Relaxed structures from a DFT study of these cases:
- Sn in place of one Rh atom in the top plane of the Rh(110) surface
- Sn in place of one Rh atom 1.2 Å below the Rh(110) surface
- Sn in place of one Rh atom 4.0 Å below the Rh(110) surface
- Sn in place of one Rh atom 5.2 Å below the Rh(110) surface

They can include metastable forms, forms that only their symmetry keeps from distorting, and reference structures, such as a clean host or a free molecule. Many lattices were held, and may come from another functional. Learned potentials proposed many of the starting structures, and made any amorphous part.

A slab (47 Rh and 1 Sn atoms), relaxed in rev-vdW-DF2 with the first 12 atoms held:
48
Lattice="8.0755 0 0 -2.6918 7.6136 0 0 0 22.9" pbc="T T F"
Rh 5.832 0.634 5.5
Rh 1.346 1.903 5.5
Rh 4.935 3.172 5.5
Rh 0.449 4.441 5.5
Rh 4.038 5.71 5.5
Rh -0.449 6.979 5.5
Rh 0 0 6.846
Rh 3.589 1.269 6.846
Rh -0.897 2.538 6.846
Rh 2.692 3.807 6.846
Rh -1.794 5.076 6.846
Rh 1.794 6.345 6.846
Rh 5.83 0.633 8.137
Rh 1.348 1.905 8.137
Rh 4.934 3.17 8.135
Rh 0.453 4.441 8.138
Rh 4.033 5.71 8.138
Rh -0.447 6.982 8.135
Rh 3.589 1.269 9.528
Rh 7.175 2.54 9.536
Rh 2.696 3.81 9.537
Rh -1.795 5.076 9.514
Rh 1.791 6.342 9.537
Rh -2.689 7.612 9.536
Rh 5.835 0.634 10.814
Rh 1.343 1.904 10.814
Rh 4.931 3.171 10.823
Rh 0.445 4.439 10.816
Rh 4.042 5.713 10.816
Rh -0.445 6.981 10.823
Rh 3.589 1.269 12.163
Rh -0.899 2.542 12.187
Rh 2.706 3.808 12.174
Rh -1.794 5.076 12.166
Rh 1.781 6.344 12.174
Rh -2.69 7.609 12.187
Rh 0.448 4.443 13.547
Rh 4.038 5.708 13.547
Rh 5.828 0.637 13.561
Rh 1.35 1.901 13.561
Rh 4.934 3.172 13.559
Rh -0.448 6.979 13.559
Rh 8.064 0.02 14.801
Rh 3.589 1.269 14.775
Rh -0.886 2.518 14.801
Rh 2.682 3.802 14.767
Rh 1.805 6.35 14.767
Sn -1.794 5.076 15.093

A slab (47 Rh and 1 Sn atoms), relaxed in rev-vdW-DF2 with the first 12 atoms held:
48
Lattice="8.0755 0 0 -2.6918 7.6136 0 0 0 22.9" pbc="T T F"
Rh 5.832 0.634 5.5
Rh 1.346 1.903 5.5
Rh 4.935 3.172 5.5
Rh 0.449 4.441 5.5
Rh 4.038 5.71 5.5
Rh -0.449 6.979 5.5
Rh 0 0 6.846
Rh 3.589 1.269 6.846
Rh -0.897 2.538 6.846
Rh 2.692 3.807 6.846
Rh -1.794 5.076 6.846
Rh 1.794 6.345 6.846
Rh 5.831 0.636 8.139
Rh 1.347 1.904 8.135
Rh 4.935 3.172 8.127
Rh 0.447 4.441 8.135
Rh 4.039 5.709 8.139
Rh -0.449 6.979 8.131
Rh 8.073 0 9.531
Rh 3.587 1.271 9.54
Rh 7.172 2.536 9.536
Rh 2.698 3.809 9.536
Rh -1.793 5.074 9.54
Rh 1.797 6.345 9.531
Rh 5.831 0.636 10.824
Rh 1.348 1.902 10.801
Rh 4.935 3.172 10.83
Rh 0.446 4.443 10.801
Rh 4.039 5.709 10.824
Rh -0.449 6.979 10.801
Rh 3.589 1.262 12.184
Rh -0.885 2.532 12.182
Rh 2.679 3.813 12.182
Rh -1.795 5.083 12.184
Rh 1.801 6.347 12.175
Rh 5.378 7.611 12.175
Rh 1.365 1.898 13.514
Rh 0.43 4.447 13.514
Rh -0.449 6.979 13.504
Rh 5.845 0.608 13.603
Rh 4.025 5.737 13.603
Sn 4.935 3.173 13.801
Rh 0.026 0.007 14.765
Rh 3.487 1.199 14.84
Rh -0.765 2.551 14.836
Rh 2.559 3.794 14.836
Rh -1.692 5.146 14.84
Rh 1.768 6.338 14.765

A slab (47 Rh and 1 Sn atoms), relaxed in rev-vdW-DF2 with the first 12 atoms held:
48
Lattice="8.0755 0 0 -2.6918 7.6136 0 0 0 22.9" pbc="T T F"
Rh 5.832 0.634 5.5
Rh 1.346 1.903 5.5
Rh 4.935 3.172 5.5
Rh 0.449 4.441 5.5
Rh 4.038 5.71 5.5
Rh -0.449 6.979 5.5
Rh 0 0 6.846
Rh 3.589 1.269 6.846
Rh -0.897 2.538 6.846
Rh 2.692 3.807 6.846
Rh -1.794 5.076 6.846
Rh 1.794 6.345 6.846
Rh 5.835 0.632 8.15
Rh 1.36 1.902 8.134
Rh 4.935 3.172 8.101
Rh 0.435 4.442 8.134
Rh -0.448 6.979 8.132
Rh 4.036 5.712 8.15
Rh 0.006 0.002 9.548
Rh 3.577 1.248 9.529
Rh -0.87 2.533 9.53
Rh 2.665 3.811 9.53
Rh -1.782 5.095 9.529
Rh 1.789 6.342 9.548
Rh 5.841 0.611 10.837
Rh 1.353 1.899 10.832
Rh 0.441 4.445 10.832
Rh 4.029 5.734 10.837
Rh -0.448 6.979 10.837
Sn 4.935 3.172 10.894
Rh 0.009 0.005 12.204
Rh 3.559 1.235 12.237
Rh -0.846 2.533 12.236
Rh 2.64 3.811 12.236
Rh -1.765 5.109 12.237
Rh 1.785 6.339 12.205
Rh 5.831 0.637 13.585
Rh 1.363 1.898 13.628
Rh 0.431 4.447 13.628
Rh 4.039 5.707 13.585
Rh -0.449 6.979 13.644
Rh 4.935 3.172 13.66
Rh 3.588 1.258 14.825
Rh 7.183 2.522 14.822
Rh 2.688 3.822 14.822
Rh -1.793 5.086 14.826
Rh 1.811 6.348 14.801
Rh 5.367 7.61 14.8

A slab (47 Rh and 1 Sn atoms), relaxed in rev-vdW-DF2 with the first 12 atoms held:
48
Lattice="8.0755 0 0 -2.6918 7.6136 0 0 0 22.9" pbc="T T F"
Rh 5.832 0.634 5.5
Rh 1.346 1.903 5.5
Rh 4.935 3.172 5.5
Rh 0.449 4.441 5.5
Rh 4.038 5.71 5.5
Rh -0.449 6.979 5.5
Rh 0 0 6.846
Rh 3.589 1.269 6.846
Rh -0.897 2.538 6.846
Rh 2.692 3.807 6.846
Rh -1.794 5.076 6.846
Rh 1.794 6.345 6.846
Rh 1.324 1.871 8.131
Rh 4.977 3.163 8.132
Rh 0.407 4.451 8.132
Rh 4.059 5.742 8.131
Rh 5.836 0.637 8.151
Rh -0.452 6.976 8.151
Sn 2.692 3.807 9.538
Rh 0 0 9.562
Rh 3.596 1.247 9.557
Rh -0.89 2.535 9.567
Rh 6.274 5.079 9.567
Rh 1.787 6.366 9.557
Rh 5.837 0.637 10.844
Rh -0.453 6.977 10.844
Rh 1.334 1.882 10.869
Rh 4.963 3.164 10.873
Rh 0.421 4.449 10.873
Rh 4.05 5.732 10.869
Rh 0 0 12.238
Rh 3.592 1.269 12.212
Rh -0.882 2.538 12.231
Rh 6.265 5.076 12.231
Rh 1.792 6.345 12.212
Rh 2.692 3.807 12.293
Rh 5.831 0.635 13.607
Rh 1.341 1.899 13.596
Rh 4.936 3.171 13.624
Rh 0.447 4.443 13.624
Rh 4.043 5.714 13.596
Rh -0.448 6.978 13.607
Rh 0 0 14.825
Rh 3.587 1.268 14.807
Rh -0.898 2.538 14.816
Rh -1.794 5.075 14.816
Rh 1.796 6.345 14.807
Rh 2.692 3.807 14.859
